Relaxed structures: Fm-3m LaMg3(111) on Fm-3m Ir(111)

1 cell of LaMg3(111) on 4 of Ir(111), with [01-1] along [10-1]; the film is strained by +2.6% and +2.6% in the plane and −0.9% along its normal. The learned potential PET-MAD placed the film on the substrate, for up to three pairs of terminations. DFT then relaxed up to 6 Å on each side of the interface, with the rest of the substrate held and the rest of the film rigid, and the same atoms of each slab alone.

The interface (24 Ir, 3 La and 9 Mg atoms), relaxed in r2SCAN+rVV10:
36
Lattice="5.4201 0 0 -2.71 4.694 0 0 0 38.4" pbc="T T F"
Ir 1.359 0.781 7.381
Ir 4.069 0.781 7.381
Ir 0.004 3.128 7.381
Ir 2.714 3.128 7.381
Ir 0.003 1.563 9.546
Ir 2.713 1.563 9.546
Ir -1.352 3.91 9.546
Ir 1.358 3.91 9.546
Ir 0 0 11.747
Ir 2.71 0 11.747
Ir -1.355 2.347 11.747
Ir 1.355 2.347 11.747
Ir 1.344 0.792 13.967
Ir 4.053 0.79 13.97
Ir -0.015 3.139 13.958
Ir 2.697 3.135 13.967
Ir -0.018 1.58 16.163
Ir 2.693 1.576 16.194
Ir -1.368 3.92 16.169
Ir 1.333 3.92 16.163
Ir 5.393 0.016 18.303
Ir 2.683 0.004 18.417
Ir 1.302 2.378 18.404
Ir 4.05 2.37 18.417
Mg 2.646 1.606 20.508
Mg -0.06 3.168 20.634
La 5.318 0.065 21.008
Mg 1.991 1.992 23.257
Mg -0.699 3.547 23.679
La 4.746 0.402 25.12
Mg 2.036 1.967 26.15
Mg -0.675 3.531 27.272
Mg 4.74 0.406 28.262
La 2.028 1.974 29.441
Mg -0.681 3.539 30.557
Mg 4.74 0.41 31.161

The strained slab of Fm-3m LaMg3(111) alone (3 La and 9 Mg atoms), relaxed in r2SCAN+rVV10:
12
Lattice="5.4201 0 0 -2.71 4.694 0 0 0 25.6" pbc="T T F"
Mg 1.752 2.182 7.281
Mg -0.943 3.738 7.483
La 4.45 0.625 8.985
Mg 1.731 2.196 10.401
Mg -0.98 3.761 10.843
La 4.449 0.627 12.297
Mg 1.738 2.191 13.327
Mg -0.972 3.756 14.449
Mg 4.443 0.631 15.438
La 1.731 2.198 16.617
Mg -0.978 3.763 17.734
Mg 4.442 0.634 18.338

The interface (24 Ir, 3 La and 9 Mg atoms), relaxed in r2SCAN+rVV10:
36
Lattice="5.4201 0 0 -2.71 4.694 0 0 0 38.4" pbc="T T F"
Ir 1.359 0.781 6.929
Ir 4.069 0.781 6.929
Ir 0.004 3.128 6.929
Ir 2.714 3.128 6.929
Ir 0.003 1.563 9.093
Ir 2.713 1.563 9.093
Ir -1.352 3.91 9.093
Ir 1.358 3.91 9.093
Ir 0 0 11.295
Ir 2.71 0 11.295
Ir -1.355 2.347 11.295
Ir 1.355 2.347 11.295
Ir 1.345 0.788 13.518
Ir 4.07 0.789 13.523
Ir -0.003 3.122 13.523
Ir 2.705 3.132 13.495
Ir 2.705 1.592 15.679
Ir -1.381 3.902 15.679
Ir 1.362 3.908 15.692
Ir -0.008 1.57 15.846
Ir 2.686 0.014 17.75
Ir 1.358 2.368 18.035
Ir 4.022 2.372 18.023
Ir 2.694 4.681 18.035
La 2.702 0.002 20.263
Mg -0.014 1.57 20.301
Mg 2.704 3.13 21.982
Mg 0.002 4.69 23.321
La 0.002 1.561 23.892
Mg 2.722 3.12 25.163
Mg 0.012 4.685 26.271
Mg 0.009 1.562 27.273
La 2.715 3.126 28.414
Mg 2.721 0 29.915
Mg 0.012 1.563 30.259
Mg 2.718 3.128 31.5

The strained slab of Fm-3m LaMg3(111) alone (3 La and 9 Mg atoms), relaxed in r2SCAN+rVV10:
12
Lattice="5.4201 0 0 -2.71 4.694 0 0 0 25.6" pbc="T T F"
La 2.706 0.004 6.938
Mg -0.006 1.569 7.953
Mg 2.705 3.132 8.97
Mg 2.703 0.003 10.15
La -0.014 1.571 11.158
Mg 2.7 3.133 12.245
Mg 2.7 0.004 13.352
Mg -0.014 1.576 14.354
La 2.693 3.139 15.495
Mg 2.699 0.013 16.996
Mg -0.01 1.577 17.34
Mg 2.695 3.141 18.581

The interface (24 Ir, 3 La and 9 Mg atoms), relaxed in r2SCAN+rVV10:
36
Lattice="5.4201 0 0 -2.71 4.694 0 0 0 38.4" pbc="T T F"
Ir 1.359 0.781 7.074
Ir 4.069 0.781 7.074
Ir 0.004 3.128 7.074
Ir 2.714 3.128 7.074
Ir 0.003 1.563 9.239
Ir 2.713 1.563 9.239
Ir -1.352 3.91 9.239
Ir 1.358 3.91 9.239
Ir 0 0 11.44
Ir 2.71 0 11.44
Ir -1.355 2.347 11.44
Ir 1.355 2.347 11.44
Ir 1.354 0.783 13.659
Ir 4.064 0.784 13.66
Ir -0.002 3.13 13.66
Ir 2.708 3.131 13.66
Ir -0.007 1.569 15.875
Ir 2.702 1.56 15.866
Ir -1.355 3.922 15.866
Ir 1.337 3.922 15.868
Ir 2.695 0.008 18.091
Ir 1.369 2.368 18.056
Ir 4.024 2.371 18.053
Ir 2.699 4.671 18.055
Mg -0.018 1.575 20.104
Mg 2.697 3.137 20.444
Mg 2.7 0.006 20.868
La -0.002 1.562 23.162
Mg 2.711 3.124 24.049
Mg 2.7 0.002 25.178
Mg -0.01 1.565 26.285
La 2.696 3.128 27.279
Mg 2.698 0.001 28.309
Mg -0.012 1.569 29.488
Mg 2.7 3.14 30.444
La 2.697 0.009 31.471

The strained slab of Fm-3m LaMg3(111) alone (3 La and 9 Mg atoms), relaxed in r2SCAN+rVV10:
12
Lattice="5.4201 0 0 -2.71 4.694 0 0 0 25.6" pbc="T T F"
Mg 0.002 1.552 7.04
Mg 2.717 3.114 8.196
Mg -0.007 4.687 8.57
La -0.005 1.558 10.075
Mg 2.712 3.119 11.217
Mg 0 4.683 12.276
Mg 0 1.553 13.383
La 2.705 3.116 14.378
Mg -0.002 4.682 15.408
Mg -0.002 1.557 16.586
Mg 2.709 3.128 17.543
La -0.004 4.691 18.569
